Crystal record: Hf2ZrPbO8 (I-4)

This crystal was modelled from Zr3PbO8 (I-42m; itself a constructed crystal) by replacing 66.7% of the Zr by Hf in an ordered pattern.

The DFT code relaxed the cell in r2SCAN, with the DFT code's soft PAW datasets, plane waves to 500 eV, Gaussian smearing of 0.02 eV. That geometry also served for the hybrid HSE06. A copy was also relaxed with PBEsol.

Computing times, on virtual CPUs of a shared AMD EPYC server
Method | k-points | One run
r2SCAN | 6×6×6 | 89 s on 1 CPU
PBEsol | 6×6×6 | 48 s on 1 CPU
HSE06 | 4×4×4 | 56 s on 2 CPUs
One run is the wall time to compute the 12-atom cell from scratch, at fixed geometry with those k-points, plus any analysis of its bands, orbitals and charges, which differs between methods.

Spin-orbit coupling is left out of the properties listed below, though the crystal holds Pb. A static permittivity above about 25 can be sensitive to the pseudopotential for Hf. Programs then differ by 10 to 40%, and two that agree can share an error.

Band gap (eV): r2SCAN gives 2.64, HSE06 gives 3.57, PBEsol gives 2.14
Formation energy (eV/atom): r2SCAN gives −3.025, PBEsol gives −2.832
Volume per atom (Å³): r2SCAN gives 11.61, PBEsol gives 11.49
Mean static permittivity: r2SCAN gives 95.5, PBEsol gives 79.3

In r2SCAN the gap is nearly direct; the valence edge is mainly O p; the conduction edge is mainly O p and Pb s.

At 0 K, r2SCAN finds no imaginary vibration at the zone centre, though the machine-learned potential SevenNet-l3i5 finds it unstable, with imaginary vibration at the zone centre (down to 25i cm⁻¹).

data_Hf2ZrPbO8
_symmetry_space_group_name_H-M 'I-4'
_symmetry_Int_Tables_number 82
_cell_length_a 5.125
_cell_length_b 5.125
_cell_length_c 10.611
_cell_angle_alpha 90
_cell_angle_beta 90
_cell_angle_gamma 90
loop_
_atom_site_label
_atom_site_fract_x
_atom_site_fract_y
_atom_site_fract_z
O1 0.2718 0.2731 0.157
O2 0.2499 0.2533 0.4019
Hf1 0 0 0.5
Zr1 0.5 0 0.25
Hf2 0 0.5 0.25
Pb1 0 0 0